Relaxed crystal structures

Li6NCl3 (R3m), relaxed in r2SCANh:
{"group": "R3m", "cell": {"a": 3.693, "c": 39.499}, "sites": [["Li", "3a", 0, 0, 0], ["Li", "3a", 0, 0, 0.096], ["Li", "3a", 0, 0, 0.2488], ["Li", "3a", 0, 0, 0.3755], ["Li", "3a", 0, 0, 0.499], ["Li", "3a", 0, 0, 0.7193], ["N", "3a", 0, 0, 0.0495], ["Cl", "3a", 0, 0, 0.306], ["Cl", "3a", 0, 0, 0.556], ["Cl", "3a", 0, 0, 0.8046]]}

Li4NCl (R-3m), relaxed in r2SCANh:
{"group": "R-3m", "cell": {"a": 3.617, "c": 19.667}, "sites": [["N", "3a", 0, 0, 0], ["Cl", "3b", 0, 0, 0.5], ["Li", "6c", 0, 0, 0.0966], ["Li", "6c", 0, 0, 0.3442]]}

Li5NCl2 (R-3m), relaxed in r2SCANh:
{"group": "R-3m", "cell": {"a": 3.615, "c": 28.508}, "sites": [["N", "3a", 0, 0, 0], ["Li", "3b", 0, 0, 0.5], ["Cl", "6c", 0, 0, 0.2184], ["Li", "6c", 0, 0, 0.0666], ["Li", "6c", 0, 0, 0.3258]]}

Li7N2Cl (R-3m), relaxed in r2SCANh:
{"group": "R-3m", "cell": {"a": 3.606, "c": 31.247}, "sites": [["Li", "3a", 0, 0, 0], ["Cl", "3b", 0, 0, 0.5], ["N", "6c", 0, 0, 0.0615], ["Li", "6c", 0, 0, 0.1224], ["Li", "6c", 0, 0, 0.4001], ["Li", "6c", 0, 0, 0.2777]]}

Li7N2Cl (P-3m1), relaxed in r2SCANh:
{"group": "P-3m1", "cell": {"a": 3.502, "c": 10.022}, "sites": [["Li", "1a", 0, 0, 0], ["Cl", "1b", 0, 0, 0.5], ["N", "2d", "1/3", "2/3", 0.1681], ["Li", "2d", "1/3", "2/3", 0.8692], ["Li", "2d", "1/3", "2/3", 0.3592], ["Li", "2c", 0, 0, 0.2195]]}

Li7N2Cl (R3m), relaxed in r2SCANh:
{"group": "R3m", "cell": {"a": 3.543, "c": 31.039}, "sites": [["Li", "3a", 0, 0, 0.0756], ["Li", "3a", 0, 0, 0.3101], ["Li", "3a", 0, 0, 0.4255], ["Li", "3a", 0, 0, 0.6182], ["Li", "3a", 0, 0, 0.6908], ["Li", "3a", 0, 0, 0.8128], ["Li", "3a", 0, 0, 0.9059], ["N", "3a", 0, 0, -0.0318], ["N", "3a", 0, 0, 0.7524], ["Cl", "3a", 0, 0, 0.5293]]}

Li7N2Cl (Cmmm), relaxed in r2SCANh:
{"group": "Cmmm", "cell": {"a": 3.607, "b": 16.824, "c": 3.806}, "sites": [["Li", "2a", 0, 0, 0], ["Cl", "2c", 0.5, 0, 0.5], ["N", "4i", 0, 0.1557, 0], ["Li", "4j", 0, 0.1488, 0.5], ["Li", "4i", 0, 0.3958, 0], ["Li", "4i", 0, 0.2766, 0]]}

Li7N2F (Cmmm), relaxed in r2SCANh:
{"group": "Cmmm", "cell": {"a": 3.68, "b": 14.982, "c": 3.708}, "sites": [["Li", "2a", 0, 0, 0], ["F", "2c", 0.5, 0, 0.5], ["N", "4i", 0, 0.1436, 0], ["Li", "4j", 0, 0.133, 0.5], ["Li", "4i", 0, 0.4104, 0], ["Li", "4i", 0, 0.2769, 0]]}

Li7N2Cl (Cmmm), relaxed in r2SCANh:
{"group": "Cmmm", "cell": {"a": 6.389, "b": 10.376, "c": 3.792}, "sites": [["Li", "2a", 0, 0, 0], ["Cl", "2c", 0.5, 0, 0.5], ["N", "4i", 0, 0.1869, 0], ["Li", "4j", 0, 0.1893, 0.5], ["Li", "8p", 0.3103, 0.1552, 0]]}

Li7N2Cl (Imm2), relaxed in r2SCANh:
{"group": "Imm2", "cell": {"a": 3.673, "b": 5.222, "c": 10.499}, "sites": [["Cl", "2a", 0, 0, 0], ["N", "2a", 0, 0, 0.3446], ["N", "2a", 0, 0, 0.6535], ["Li", "2b", 0, 0.5, 0.0081], ["Li", "4d", 0, 0.2237, 0.498], ["Li", "4d", 0, 0.2691, 0.1996], ["Li", "4d", 0, 0.2731, 0.8028]]}

Li7N2Cl (Cm), relaxed in r2SCANh:
{"group": "Cm", "cell": {"a": 12.236, "b": 3.73, "c": 6.394, "beta": 120.91}, "sites": [["N", "2a", 0.1555, 0, 0.1353], ["N", "2a", 0.3273, 0, 0.8548], ["Cl", "2a", 0.9492, 0, 0.4625], ["Li", "2a", 0.4929, 0, -0.1138], ["Li", "2a", 1.0073, 0, 1.1582], ["Li", "2a", 0.704, 0, 0.1971], ["Li", "2a", 0.8041, 0, 0.8089], ["Li", "2a", 0.3376, 0, 0.174], ["Li", "2a", 0.1548, 0, 0.8284], ["Li", "2a", 0.2527, 0, 0.4993]]}
